Relaxed surfaces of BeCa7Mn8Te8O48 (P1)

Miller indices refer to the conventional cell with roughly a = 11.3 Å, b = 10.1 Å, c = 10.1 Å, alpha = 59.9°, beta = 63.4°, gamma = 77.0°. A slab's termination, or an adsorbate's site, needn't be the most stable one. Unless it was free, the lattice is the bulk crystal's, which may come from another functional.

A (011) slab (2 Be, 14 Ca, 16 Mn, 96 O and 16 Te atoms), relaxed in r2SCAN+U with the first 68 atoms held:
144
Lattice="10.0937 0 0 -2.5375 10.9916 0 0 0 31.2765" pbc="T T F"
O 6.817 5.143 11.734
Te 7.55 9.87 11.932
O 8.205 8.084 12.14
O 0.584 3.22 12.181
Mn 1.238 1.445 12.263
O -0.89 10.619 12.536
O 1.991 6.128 12.56
Ca 1.238 9.56 12.639
O 2.997 1.963 12.73
O 3.402 8.521 12.688
Te 3.796 6.647 12.988
O 6.842 0.045 13.114
O 4.485 4.871 13.123
Mn 5.001 9.282 13.297
O 8.25 3.023 13.512
Ca 7.555 6.348 13.635
O 5.443 7.46 13.61
O -0.377 5.353 13.671
O 6.772 10.067 13.755
Te -0.033 3.493 13.967
O 0.416 1.558 14.078
O 0.602 7.834 14.156
Mn 1.262 6.077 14.319
Be 9.4 0.483 14.535
O 1.965 10.777 14.533
Ca 3.796 3.179 14.637
O 1.632 4.178 14.606
O 5.954 2.146 14.697
O 3.045 6.584 14.762
Te 6.299 0.282 14.95
O 4.424 9.481 15.073
O 6.875 4.647 15.178
O 8.113 1.004 15.348
Mn 7.574 2.916 15.284
O 8.278 7.556 15.545
O -0.771 3.453 15.732
O -0.343 9.974 15.654
Te -0.024 8.119 15.969
O 0.67 6.311 16.105
O 3.146 1.502 16.17
Mn 1.244 10.695 16.299
O 4.514 4.351 16.593
O 1.653 8.858 16.602
O 5.642 0.24 16.733
O 5.909 6.741 16.706
Ca 3.786 7.815 16.65
Te 6.317 4.89 17.018
O 7.014 3.081 17.093
O 6.836 9.248 17.167
Mn 7.543 7.527 17.313
O 0.701 1.245 17.58
O 7.963 5.654 17.62
O 2.151 3.608 17.716
Ca 0.003 4.62 17.653
O -0.764 8.04 17.747
Te 2.502 1.722 17.968
O 0.687 10.928 18.1
O 3.122 6.099 18.169
Mn 3.786 4.313 18.343
O 4.158 2.485 18.637
O 4.471 9.037 18.575
O 8.442 0.42 18.735
Ca 6.307 1.445 18.676
O 5.578 4.808 18.791
Te 6.303 9.547 18.971
O 6.971 7.739 19.128
O -0.646 2.94 19.206
Mn 0.019 1.154 19.313
O 7.57 2.177 7.286
O 5.792 0.036 7.574
O 5.723 9.785 7.965
Te 7.593 0.495 8.083
O 8.233 4.806 8.176
Mn 8.963 3.09 8.471
O -0.537 7.88 8.597
O 0.878 10.141 8.589
O 9.297 1.182 8.739
O 0.503 3.482 8.701
Ca 1.287 0.331 8.778
O 2.017 6.697 8.897
O 4.219 1.706 9.108
Te 1.247 8.325 9.138
Mn 5.013 0.018 9.245
O 5.72 4.742 9.544
Ca 5.082 8.159 9.587
O 2.921 9.149 9.588
O 7.177 7.075 9.655
O 6.763 0.579 9.799
Te 7.544 5.174 9.896
O -1.957 9.591 10.132
O 8.212 3.351 10.152
Ca 1.262 4.879 10.346
Mn -1.302 7.778 10.297
O 1.93 1.538 10.557
O -0.906 5.961 10.593
O 3.378 3.9 10.688
Te 3.775 2.039 10.935
O 0.486 8.302 10.86
O 4.395 0.22 11.088
O 4.386 6.446 11.167
Mn 5.049 4.652 11.271
O 9.689 0.727 11.62
Ca 7.508 1.768 11.627
O 5.417 2.794 11.579
O 5.754 9.317 11.556
Ca -0.001 9.296 19.503
O 0.744 5.826 19.594
O 2.137 8.23 19.638
O -2.156 10.301 19.675
O 1.795 1.645 19.768
Te 2.537 6.371 19.963
O 3.18 4.587 20.197
O 3.116 10.736 20.247
Mn 3.754 8.961 20.299
O 7.096 2.639 20.516
O 4.171 7.137 20.607
O 8.481 5.056 20.702
Ca 6.266 6.018 20.811
O 5.521 9.48 20.77
Te 8.894 3.196 21.035
O -0.738 7.615 20.994
O 9.604 1.417 21.156
Mn -0.027 5.821 21.32
O 0.681 10.556 21.477
Ca 2.495 2.736 21.643
O 0.45 4.024 21.65
O 4.664 1.881 21.735
O 1.723 6.6 21.785
Te 5.056 0.04 22.055
O 2.912 9.063 22.122
Mn 6.335 2.727 22.184
O 5.681 4.265 22.246
Be 1.722 8.052 22.462
Ca 6.319 10.768 22.466
O 6.722 0.657 22.682
O 8.096 3.076 22.745
O 6.995 7.436 22.666
Te -1.33 7.85 22.763
O -1.755 9.696 23.043
O -0.656 6.105 23.08
O 1.788 1.143 23.224
Mn -0.045 10.613 23.163
O 0.452 8.553 23.281
O 1.667 10.976 23.748

A (011) slab (2 Be, 14 Ca, 16 Mn, 96 O and 16 Te atoms), relaxed in r2SCAN+U with the first 68 atoms held:
144
Lattice="10.0937 0 0 -2.5375 10.9916 0 0 0 31.0246" pbc="T T F"
O 1.991 6.128 11.935
O -0.89 10.619 11.911
Ca 1.238 9.56 12.014
O 2.997 1.963 12.104
O 3.402 8.521 12.062
Te 3.796 6.647 12.362
O 6.842 0.045 12.489
O 4.485 4.871 12.498
Mn 5.001 9.282 12.672
O 8.25 3.023 12.886
O -0.377 5.353 13.045
Ca 7.555 6.348 13.009
O 5.443 7.46 12.985
O 6.772 10.067 13.129
Te -0.033 3.493 13.341
O 0.416 1.558 13.453
O 0.602 7.834 13.53
Mn 1.262 6.077 13.694
Be 9.4 0.483 13.91
O 1.965 10.777 13.908
Ca 3.796 3.179 14.011
O 1.632 4.178 13.98
O 5.954 2.146 14.072
O 3.045 6.584 14.137
Te 6.299 0.282 14.324
O 4.424 9.481 14.447
O 6.875 4.647 14.553
O 8.113 1.004 14.723
Mn 7.574 2.916 14.658
O 8.278 7.556 14.919
O -0.343 9.974 15.029
O -0.771 3.453 15.106
Te -0.024 8.119 15.344
O 3.146 1.502 15.545
O 0.67 6.311 15.48
Mn 1.244 10.695 15.673
O 4.514 4.351 15.967
Ca 3.786 7.815 16.025
O 1.653 8.858 15.976
O 5.642 0.24 16.108
O 5.909 6.741 16.081
Te 6.317 4.89 16.393
O 7.014 3.081 16.468
O 6.836 9.248 16.542
Mn 7.543 7.527 16.687
O 0.701 1.245 16.955
Ca 0.003 4.62 17.027
O 7.963 5.654 16.995
O 2.151 3.608 17.09
O -0.764 8.04 17.122
Te 2.502 1.722 17.343
O 3.122 6.099 17.543
O 0.687 10.928 17.475
Mn 3.786 4.313 17.718
O 4.471 9.037 17.949
O 4.158 2.485 18.011
O 8.442 0.42 18.11
Ca 6.307 1.445 18.05
O 5.578 4.808 18.166
Te 6.303 9.547 18.346
O 6.971 7.739 18.502
O -0.646 2.94 18.58
Mn 0.019 1.154 18.687
O 0.739 5.828 18.97
O 2.136 8.231 19.01
Ca -0.038 9.276 18.974
O -2.145 10.299 18.996
O 1.798 1.652 19.144
O 8.227 4.729 7.511
O 9.511 1.503 7.625
O 0.935 10.181 7.846
O -0.59 7.946 7.92
Mn 9.264 3.146 7.98
Ca 1.267 0.382 8.125
O 0.699 3.767 8.176
O 1.977 6.766 8.204
Te 1.209 8.397 8.443
O 4.289 1.711 8.53
Mn 5.11 0.043 8.817
O 5.739 4.686 8.909
O 2.937 9.145 8.925
O 6.722 0.467 9.022
O 7.138 7.07 8.973
Te 7.566 5.155 9.22
Ca 4.99 8.1 9.182
O -2.027 9.617 9.471
O 8.349 3.375 9.57
Mn -1.346 7.806 9.613
O 1.94 1.542 9.929
Ca 1.323 5.072 9.869
O -0.91 6.012 9.901
O 3.39 3.936 10.075
O 0.453 8.364 10.173
Te 3.758 2.082 10.314
O 4.392 0.232 10.508
O 4.372 6.429 10.538
Mn 5.084 4.64 10.649
Ca 7.494 1.667 10.843
O 5.745 9.346 10.933
O 9.7 0.736 10.962
O 5.423 2.791 10.963
O 6.849 5.16 11.051
Te 7.554 9.877 11.308
O 8.149 8.081 11.476
O 0.617 3.23 11.561
Mn 1.232 1.463 11.652
Te 2.535 6.364 19.345
O 3.183 4.58 19.555
O 3.118 10.723 19.622
Mn 3.755 8.959 19.685
O 7.062 2.618 19.972
O 4.174 7.129 19.984
O 8.461 5.027 20.097
Ca 6.326 6.088 20.076
O 5.543 9.48 20.151
Te 8.861 3.163 20.408
O -0.771 7.566 20.402
O 9.595 1.388 20.506
Mn -0.029 5.781 20.704
O 0.653 10.552 20.815
O 0.416 3.988 21.014
O 4.7 1.876 21.111
Ca 2.42 2.705 21.178
O 1.715 6.584 21.154
Te 4.972 0.005 21.409
O 2.899 9.048 21.493
O 5.775 4.379 21.633
Mn 6.392 2.521 21.755
Be 1.716 8.019 21.859
Ca 6.382 10.794 21.902
O 6.707 0.633 22.013
O 6.984 7.296 22.013
O 8.154 2.95 22.17
Te -1.357 7.755 22.186
O -0.639 6.026 22.475
O -1.82 9.564 22.534
O 1.603 1.018 22.61
Mn -0.11 10.527 22.621
O 0.434 8.499 22.658
O 3.155 4.097 22.898
O 1.647 10.949 23.123
Te 4.889 4.356 23.318
O 5.763 2.717 23.559
O 5.263 5.664 24.459

A (111) slab (2 Be, 14 Ca, 16 Mn, 96 O and 16 Te atoms, net moment 0.1 μB), relaxed in r2SCAN+U with the first 81 atoms held:
144
Lattice="10.0937 0 0 2.5369 10.9916 0 0 0 32.5424" pbc="T T F"
O 9.33 7.024 11.841
Mn 7.543 6.357 11.92
O 10.763 4.644 11.985
O 5.909 5.377 12.081
Ca 10.056 9.221 12.202
O 1.632 2.092 12.521
O 8.25 0.504 12.619
Te 10.06 1.157 12.586
O 6.875 2.831 12.569
Mn 3.775 9.507 12.919
O 5.534 10.201 12.859
O 6.971 7.827 13.004
O 2.136 8.535 12.991
Ca 3.796 1.433 13.272
O 7.963 5.303 13.499
O 3.122 6.007 13.548
Te 6.317 4.341 13.647
O 9.323 2.421 13.819
O 4.514 3.663 13.75
Mn 7.574 1.727 13.906
O 5.954 0.772 14.069
O 2.953 10.91 14.076
Ca 10.097 4.621 14.277
O 4.185 8.466 14.435
O 9.379 9.173 14.524
Te 2.531 7.512 14.57
O 10.833 6.865 14.719
O 5.578 5.582 14.917
O 7.014 3.162 15.02
Mn 3.786 4.916 14.973
O 2.151 3.977 15.059
Be 11.937 10.511 15.174
O 8.113 0.469 15.347
Ca 6.313 7.819 15.279
O 3.146 1.409 15.545
Te 8.836 10.676 15.603
O 11.846 8.98 15.67
O 7.04 10.033 15.682
Mn 10.076 8.109 15.932
O 3.186 6.446 16.017
O 8.476 7.144 16.072
O 4.158 3.883 16.509
Te 2.502 2.874 16.61
O 9.448 4.61 16.564
O 0.701 2.264 16.695
Mn 3.782 0.276 16.947
O 5.642 0.96 16.851
O 9.498 9.543 16.998
O 4.731 10.305 17.034
Ca 6.307 3.202 17.296
O 10.517 7.095 17.477
Te 8.87 6.085 17.646
O 5.677 7.749 17.575
O 7.066 5.418 17.734
Mn 10.112 3.469 17.943
O 1.798 4.143 17.891
O 3.224 1.752 18.006
O 8.442 2.546 18.086
Ca 2.536 6.354 18.307
O 6.728 10.236 18.496
Te 5.05 9.269 18.605
O 11.911 10.915 18.597
O 3.259 8.575 18.727
O 8.119 7.339 18.903
O 9.559 4.972 19.037
Mn 6.337 6.67 18.971
O 4.698 5.701 19.058
Ca 8.86 9.559 19.292
O 10.487 2.435 19.504
Te 8.84 1.446 19.609
O 5.658 3.157 19.601
O 7.008 0.809 19.712
O 4.31 10.515 19.876
O 5.744 8.135 20.019
Mn 2.524 9.847 19.954
O 10.984 8.867 20.116
Ca 2.5 1.721 20.237
Te 5.041 4.648 20.62
O 6.707 5.583 20.555
O 1.856 6.322 20.603
O 3.23 3.995 20.653
O 10.852 8.984 7.632
O 9.089 0.57 8.409
O 8.393 9.919 8.51
O 4.351 1.151 8.556
Te 10.224 10.421 8.675
O 3.056 8.417 8.949
O 9.88 6.862 9.003
Mn 11.512 7.935 9.088
Ca 3.672 10.599 9.282
O 5.282 3.659 9.439
O 2.028 1.969 9.642
O 10.659 4.237 9.553
Te 3.861 2.551 9.754
Mn 7.598 10.971 9.845
O 6.816 0.724 9.854
O 5.916 10.034 10.008
O 10.855 9.343 10.119
Ca 7.486 2.95 10.283
Te 10.095 5.801 10.526
O 1.729 6.72 10.539
O 6.786 7.395 10.566
O 8.276 5.102 10.686
Mn 1.224 3.206 10.912
O 3.014 3.879 10.863
O 9.689 2.201 11.021
O 4.501 1.4 11.091
Ca 3.814 6.093 11.235
O 7.98 9.883 11.388
Te 6.308 8.947 11.556
O 3.125 10.655 11.565
O 4.47 8.317 11.684
O 8.073 2.713 20.893
O 9.51 0.334 21.041
Mn 6.315 2 20.965
O 4.668 1.046 21.076
Ca 8.864 4.978 21.223
O 2.958 8.804 21.526
O 8.165 9.558 21.541
Te 11.385 7.851 21.725
O 9.592 7.109 21.814
O 4.329 5.908 21.883
Mn 2.555 5.268 21.957
O 5.482 3.418 22.128
O 10.963 4.384 22.197
Ca 5.201 8.104 22.255
O 1.759 1.621 22.417
O 6.74 0.99 22.502
Te 5.062 0.045 22.683
O 5.817 10.3 22.819
Mn 8.692 8.423 22.885
O 2.061 6.671 23.047
O 10.638 9.078 22.969
Be 4.296 2.96 23.124
O 7.293 7.502 23.116
Ca 8.952 0.252 23.242
O 3.019 3.919 23.355
Te 1.19 3.056 23.511
O 4.245 1.498 23.711
O 9.509 2.694 23.696
Mn 2.328 0.55 23.856
O 8.271 9.916 24.033
O 3.51 10.604 24.137
O 1.833 2.058 24.965

A (101) slab (2 Be, 14 Ca, 16 Mn, 96 O and 16 Te atoms, net moment 0.8 μB), relaxed in r2SCAN+U with the first 81 atoms held:
144
Lattice="10.0962 0 0 -2.5393 10.991 0 0 0 32.5364" pbc="T T F"
O 6.831 3.975 11.824
Te 5.021 4.633 11.908
O 8.234 6.336 12.009
O 3.364 5.625 12.092
Ca 7.517 1.769 12.206
O 4.323 8.12 12.545
O -0.92 8.914 12.524
Mn 7.514 9.836 12.591
O 5.732 10.491 12.61
O 2.997 0.759 12.893
Te 1.236 1.477 12.931
O -0.412 2.474 13.016
O 4.434 3.143 13.003
Ca 1.257 9.54 13.267
O 5.409 5.696 13.484
O 0.567 4.937 13.564
Mn 3.774 6.647 13.621
O 1.994 7.319 13.717
O 6.816 8.577 13.805
Te 5.031 9.258 13.912
O 0.402 0.081 14.082
O 3.397 10.229 14.089
Ca 7.557 6.369 14.281
O 6.826 1.794 14.518
O 1.625 2.547 14.47
Mn -0.006 3.471 14.578
O 8.319 4.131 14.71
O 3.065 5.402 14.877
Te 1.258 6.065 14.98
O 4.475 7.81 15.029
O -0.4 7.024 15.086
Be 9.392 0.478 15.181
Ca 3.774 3.175 15.284
O 5.566 10.516 15.357
O 0.597 9.551 15.543
Mn 6.29 0.32 15.602
O 4.542 0.953 15.659
O 9.303 2.01 15.676
Te 7.533 2.889 15.931
O 0.653 4.535 16.007
O 5.905 3.881 16.088
O 1.638 7.107 16.535
O 6.889 6.363 16.56
Mn -0.028 8.097 16.62
O -1.778 8.741 16.664
O 3.069 10.053 16.84
Te 1.231 10.705 16.941
O 6.933 1.415 16.993
O 2.173 0.744 17.061
Ca 3.769 7.807 17.305
O 7.99 3.909 17.483
O 3.134 3.229 17.575
Mn 6.332 4.918 17.638
O 4.564 5.595 17.743
O -0.722 6.853 17.882
Te 7.567 7.542 17.937
O 0.67 9.207 18.008
O 5.893 8.471 18.103
Ca 0.007 4.64 18.303
O 4.188 0.776 18.503
O 9.365 0.011 18.59
Mn 2.532 1.732 18.602
O 0.75 2.424 18.713
O 5.626 3.676 18.91
Te 3.819 4.328 18.994
O 7.012 6.022 19.011
O 2.162 5.326 19.093
Ca 6.323 1.43 19.293
O 7.931 8.581 19.523
O 3.102 7.815 19.604
Mn 6.3 9.552 19.627
O 4.509 10.206 19.697
O 1.813 0.486 19.856
Te 0.003 1.143 19.941
O 3.216 2.847 20.041
O 8.442 2.136 20.125
Ca -0.041 9.271 20.239
O -0.695 4.631 20.577
O 4.158 5.425 20.557
Mn 2.496 6.347 20.624
O 0.714 7.002 20.643
O 8.27 1.974 7.627
O 5.92 1.164 8.55
O 6.631 10.601 8.523
O 1.787 9.799 8.583
Mn 7.754 0.544 8.726
O 0.574 2.754 8.828
O 7.372 4.236 8.949
Te 8.891 3.118 9.016
Ca 1.194 0.325 9.333
O 2.784 7.47 9.543
O 8.125 6.72 9.554
O -0.503 9.096 9.717
Te 5.072 0.073 9.809
Mn 1.413 8.434 9.765
O 4.328 10.269 9.84
O 3.373 0.993 10.021
O 8.313 1.642 10.1
Ca 4.946 8.078 10.312
O -0.851 4.294 10.526
O 4.251 3.524 10.557
Mn 7.586 5.251 10.562
O 5.763 5.897 10.654
O 0.544 7.14 10.891
Te -1.261 7.836 10.923
O 1.978 9.596 11.038
O 7.152 8.82 11.074
Ca 1.258 4.934 11.293
O 5.417 1.117 11.414
O 0.563 0.318 11.568
Mn 3.768 2.047 11.567
O 1.966 2.701 11.659
O 5.535 8.249 20.904
Te 3.774 8.978 20.966
O 6.976 10.639 21.031
O 2.102 9.927 21.072
Ca 6.371 6.077 21.233
O 5.596 1.387 21.501
O 0.397 2.202 21.527
Mn 8.868 3.188 21.686
O 7.069 3.869 21.801
O 1.814 5.086 21.847
Te 0.008 5.78 21.978
O 8.429 6.698 22.11
O 2.955 7.563 22.114
Ca 2.597 2.874 22.256
O -0.718 9.416 22.532
O 4.18 10.026 22.508
Mn 2.487 10.906 22.665
O 3.335 0.689 22.812
Te 6.227 2.498 22.873
O 8.08 1.967 22.983
O -0.512 4.3 23.05
Be 1.759 8.027 23.112
O 4.791 3.566 23.24
Ca 6.404 10.632 23.242
O 0.528 7.065 23.352
Mn -1.426 8.021 23.474
O 7.037 8.394 23.581
O 1.776 9.498 23.695
O 5.77 1.022 24.014
O 0.837 0.532 24.073
Te -0.166 10.495 24.09
O -0.837 8.91 24.981

A (001) slab (2 Be, 14 Ca, 16 Mn, 96 O and 16 Te atoms, net moment 2 μB), relaxed in r2SCAN+U with the first 68 atoms held:
144
Lattice="10.0962 0 0 2.5389 10.9912 0 0 0 31.271" pbc="T T F"
O 4.357 9.335 11.738
Mn 5.072 4.611 11.955
O 5.641 0.258 12.21
O 5.732 6.382 12.152
Te 6.315 2.046 12.288
O 6.703 3.902 12.556
O 9.642 8.374 12.563
Ca 8.852 4.924 12.653
O 10.983 5.995 12.686
O 8.075 1.529 12.787
Mn 11.41 7.835 12.986
O 1.808 3.422 13.139
O 12.091 9.592 13.116
Te 2.515 5.202 13.304
O 3.253 0.463 13.514
O 2.972 7.033 13.617
Ca 5.086 8.131 13.643
O 7.24 9.177 13.68
O 4.285 4.416 13.772
Mn 5.036 0.001 13.98
O 5.48 1.935 14.094
O 8.212 6.636 14.178
Te 8.898 8.423 14.343
O 9.62 3.682 14.533
Be 4.374 3.009 14.554
O 9.237 10.314 14.608
Ca 8.874 0.294 14.657
O 0.919 1.365 14.715
O 10.705 7.917 14.762
Mn 1.272 3.209 14.956
O 1.915 4.973 15.106
O 4.383 9.788 15.202
Te 2.553 0.572 15.304
O 3.087 2.487 15.37
O 5.828 6.919 15.543
O 7.251 4.565 15.642
O 4.337 0.029 15.728
Mn 7.611 6.366 15.972
O 8.294 8.178 16.14
O 8.214 1.964 16.203
Te 8.848 3.774 16.313
O 9.267 5.64 16.603
O 12.15 10.098 16.588
O 10.686 3.255 16.721
Ca 11.401 6.664 16.665
O 3.424 7.754 16.717
Mn 3.834 9.568 17.013
O 1.996 0.4 17.124
O 4.347 5.182 17.222
Te 5.081 6.942 17.316
O 5.84 2.231 17.56
O 5.469 8.82 17.615
O 6.891 6.431 17.739
Ca 7.617 9.862 17.667
O 9.756 10.897 17.738
Mn 7.59 1.76 18
O 8.288 3.531 18.137
O 10.723 8.36 18.224
Te 11.414 10.165 18.366
O 2.03 5.447 18.56
O 9.255 1.021 18.666
Ca 1.29 2.061 18.68
O 3.414 3.098 18.739
O 3.125 9.637 18.781
Mn 3.822 4.949 18.989
O 4.41 0.532 19.227
O 4.495 6.725 19.152
Te 5.088 2.343 19.305
O 2.71 1.271 7.307
O 0.924 3.273 7.548
O 3.396 4.278 7.803
Mn 2.627 2.896 8.147
O 5.671 9.619 8.186
Te 3.935 0.32 8.496
O 8.226 10.844 8.541
O 8.469 4.222 8.574
O 7.121 6.553 8.6
Ca 6.35 3.259 8.798
O 4.305 2.175 8.866
Mn 8.879 6.164 9.136
O 9.605 7.685 9.105
O 9.405 1.652 9.195
Te 10.076 3.44 9.202
O 10.577 5.276 9.499
O 3.283 9.732 9.528
Ca 2.487 6.399 9.719
O 4.646 7.421 9.685
O 1.869 2.918 9.752
Mn 5.037 9.283 9.945
O 3.152 0.083 10.201
O 5.603 4.888 10.185
Te 6.318 6.701 10.311
Ca 8.951 9.46 10.43
O 7.066 1.985 10.525
O 6.715 8.544 10.603
O 10.983 10.611 10.712
O 8.112 6.109 10.819
Mn 8.861 1.47 10.96
O 9.533 3.25 11.068
O 1.87 8.038 11.189
Te 2.556 9.853 11.282
O 0.381 0.731 11.61
O 4.666 2.8 11.629
O 3.291 5.162 11.551
Ca 2.495 1.719 11.685
Ca 7.581 5.229 19.555
O 8.376 8.626 19.607
O 5.445 4.209 19.652
O 9.748 6.266 19.654
O 6.892 1.811 19.753
Mn 10.148 8.097 19.995
O 10.806 9.877 20.197
O 10.786 3.712 20.299
Te 1.292 5.513 20.331
O 2.112 0.871 20.544
O 11.779 7.375 20.617
O 5.972 9.48 20.69
O 3.062 4.998 20.839
Ca 3.819 8.419 20.898
Mn 3.886 0.298 21.026
O 4.567 2.074 21.148
O 6.823 6.895 21.088
O 8.05 3.924 21.364
Te 7.578 8.68 21.357
O 8.089 10.504 21.637
Ca 7.582 0.785 21.661
O 9.802 1.618 21.834
O 9.343 7.874 21.808
Mn 10.129 3.493 22.112
O 10.536 5.434 22.145
Te 1.408 0.841 22.304
Be 9.328 6.413 22.491
O 3.2 10.184 22.503
Ca 3.873 3.655 22.56
O 3.212 0.343 22.749
O 4.556 7.075 22.652
Mn 6.181 6.713 22.823
O 1.802 2.579 22.96
Te 7.507 3.982 23.12
O 6.931 8.379 23.107
O 5.793 4.837 23.206
O 6.727 2.326 23.276
O 8.054 5.908 23.267
O 9.199 3.542 23.806
